Relaxed structures from a DFT study of a single Al adatom on Au(111)

They can include metastable forms and reference structures, such as a clean host or a free molecule. Learned potentials proposed many of the starting structures, and made any amorphous part.

A clean slab (Au64), relaxed in r2SCAN+rVV10 with the first 32 atoms held:
64
Lattice="11.5985 0 0 5.7993 10.0446 0 0 0 22.6" pbc="T T F"
Au 1.45 0.837 2
Au 4.349 0.837 2
Au 7.249 0.837 2
Au 10.149 0.837 2
Au 2.9 3.348 2
Au 5.799 3.348 2
Au 8.699 3.348 2
Au 11.598 3.348 2
Au 4.349 5.859 2
Au 7.249 5.859 2
Au 10.149 5.859 2
Au 13.048 5.859 2
Au 5.799 8.37 2
Au 8.699 8.37 2
Au 11.599 8.37 2
Au 14.498 8.37 2
Au 2.9 1.674 4.367
Au 5.799 1.674 4.367
Au 8.699 1.674 4.367
Au 11.598 1.674 4.367
Au 4.349 4.185 4.367
Au 7.249 4.185 4.367
Au 10.149 4.185 4.367
Au 13.048 4.185 4.367
Au 5.799 6.696 4.367
Au 8.699 6.696 4.367
Au 11.598 6.696 4.367
Au 14.498 6.696 4.367
Au 7.249 9.208 4.367
Au 10.149 9.208 4.367
Au 13.048 9.208 4.367
Au 15.948 9.208 4.367
Au 0 0 6.707
Au 2.9 0 6.707
Au 5.799 0 6.707
Au 8.699 0 6.707
Au 1.45 2.511 6.707
Au 4.349 2.511 6.707
Au 7.249 2.511 6.707
Au 10.149 2.511 6.707
Au 2.9 5.022 6.707
Au 5.799 5.022 6.707
Au 8.699 5.022 6.707
Au 11.598 5.022 6.707
Au 4.349 7.533 6.707
Au 7.249 7.533 6.707
Au 10.149 7.533 6.707
Au 13.048 7.533 6.707
Au 1.45 0.837 9.088
Au 4.349 0.837 9.088
Au 7.249 0.837 9.088
Au 10.149 0.837 9.088
Au 2.9 3.348 9.088
Au 5.799 3.348 9.088
Au 8.699 3.348 9.088
Au 11.598 3.348 9.088
Au 4.349 5.859 9.088
Au 7.249 5.859 9.088
Au 10.149 5.859 9.088
Au 13.048 5.859 9.088
Au 5.799 8.37 9.088
Au 8.699 8.37 9.088
Au 11.599 8.37 9.088
Au 14.498 8.37 9.088

A clean slab (Au64), relaxed in PBEsol with the first 32 atoms held:
64
Lattice="11.549 0 0 5.7745 10.0017 0 0 0 22.5035" pbc="T T F"
Au 1.444 0.834 1.992
Au 4.331 0.834 1.992
Au 7.218 0.834 1.992
Au 10.105 0.834 1.992
Au 2.887 3.334 1.992
Au 5.774 3.334 1.992
Au 8.662 3.334 1.992
Au 11.549 3.334 1.992
Au 4.331 5.834 1.992
Au 7.218 5.834 1.992
Au 10.105 5.834 1.992
Au 12.993 5.834 1.992
Au 5.774 8.335 1.992
Au 8.662 8.335 1.992
Au 11.549 8.335 1.992
Au 14.436 8.335 1.992
Au 2.887 1.667 4.349
Au 5.774 1.667 4.349
Au 8.662 1.667 4.349
Au 11.549 1.667 4.349
Au 4.331 4.167 4.349
Au 7.218 4.167 4.349
Au 10.105 4.167 4.349
Au 12.993 4.167 4.349
Au 5.774 6.668 4.349
Au 8.662 6.668 4.349
Au 11.549 6.668 4.349
Au 14.436 6.668 4.349
Au 7.218 9.168 4.349
Au 10.105 9.168 4.349
Au 12.993 9.168 4.349
Au 15.88 9.168 4.349
Au 0 0 6.676
Au 2.887 0 6.676
Au 5.774 0 6.676
Au 8.662 0 6.676
Au 1.444 2.501 6.676
Au 4.331 2.501 6.676
Au 7.218 2.501 6.676
Au 10.105 2.501 6.676
Au 2.887 5.001 6.676
Au 5.774 5.001 6.676
Au 8.662 5.001 6.676
Au 11.549 5.001 6.676
Au 4.331 7.501 6.676
Au 7.218 7.501 6.676
Au 10.105 7.501 6.676
Au 12.993 7.501 6.676
Au 1.444 0.834 9.035
Au 4.331 0.834 9.035
Au 7.218 0.834 9.035
Au 10.105 0.834 9.035
Au 2.887 3.334 9.035
Au 5.774 3.334 9.035
Au 8.662 3.334 9.035
Au 11.549 3.334 9.035
Au 4.331 5.834 9.035
Au 7.218 5.834 9.035
Au 10.105 5.834 9.035
Au 12.993 5.834 9.035
Au 5.774 8.335 9.035
Au 8.662 8.335 9.035
Au 11.549 8.335 9.035
Au 14.436 8.335 9.035

A clean slab (Au64), relaxed in RPBE with the first 32 atoms held:
64
Lattice="11.8743 0 0 5.9372 10.2835 0 0 0 23.1374" pbc="T T F"
Au 1.484 0.857 2.048
Au 4.453 0.857 2.048
Au 7.421 0.857 2.048
Au 10.39 0.857 2.048
Au 2.969 3.428 2.048
Au 5.937 3.428 2.048
Au 8.906 3.428 2.048
Au 11.874 3.428 2.048
Au 4.453 5.999 2.048
Au 7.421 5.999 2.048
Au 10.39 5.999 2.048
Au 13.359 5.999 2.048
Au 5.937 8.57 2.048
Au 8.906 8.57 2.048
Au 11.874 8.57 2.048
Au 14.843 8.57 2.048
Au 2.969 1.714 4.471
Au 5.937 1.714 4.471
Au 8.906 1.714 4.471
Au 11.874 1.714 4.471
Au 4.453 4.285 4.471
Au 7.421 4.285 4.471
Au 10.39 4.285 4.471
Au 13.359 4.285 4.471
Au 5.937 6.856 4.471
Au 8.906 6.856 4.471
Au 11.874 6.856 4.471
Au 14.843 6.856 4.471
Au 7.421 9.427 4.471
Au 10.39 9.427 4.471
Au 13.359 9.427 4.471
Au 16.327 9.427 4.471
Au 0 0 6.859
Au 2.969 0 6.859
Au 5.937 0 6.859
Au 8.906 0 6.859
Au 1.484 2.571 6.859
Au 4.453 2.571 6.859
Au 7.421 2.571 6.859
Au 10.39 2.571 6.859
Au 2.969 5.142 6.859
Au 5.937 5.142 6.859
Au 8.906 5.142 6.859
Au 11.874 5.142 6.859
Au 4.453 7.713 6.859
Au 7.421 7.713 6.859
Au 10.39 7.713 6.859
Au 13.359 7.713 6.859
Au 1.484 0.857 9.298
Au 4.453 0.857 9.298
Au 7.421 0.857 9.298
Au 10.39 0.857 9.298
Au 2.969 3.428 9.298
Au 5.937 3.428 9.298
Au 8.906 3.428 9.298
Au 11.874 3.428 9.298
Au 4.453 5.999 9.298
Au 7.421 5.999 9.298
Au 10.39 5.999 9.298
Au 13.359 5.999 9.298
Au 5.937 8.57 9.298
Au 8.906 8.57 9.298
Au 11.874 8.57 9.298
Au 14.843 8.57 9.298
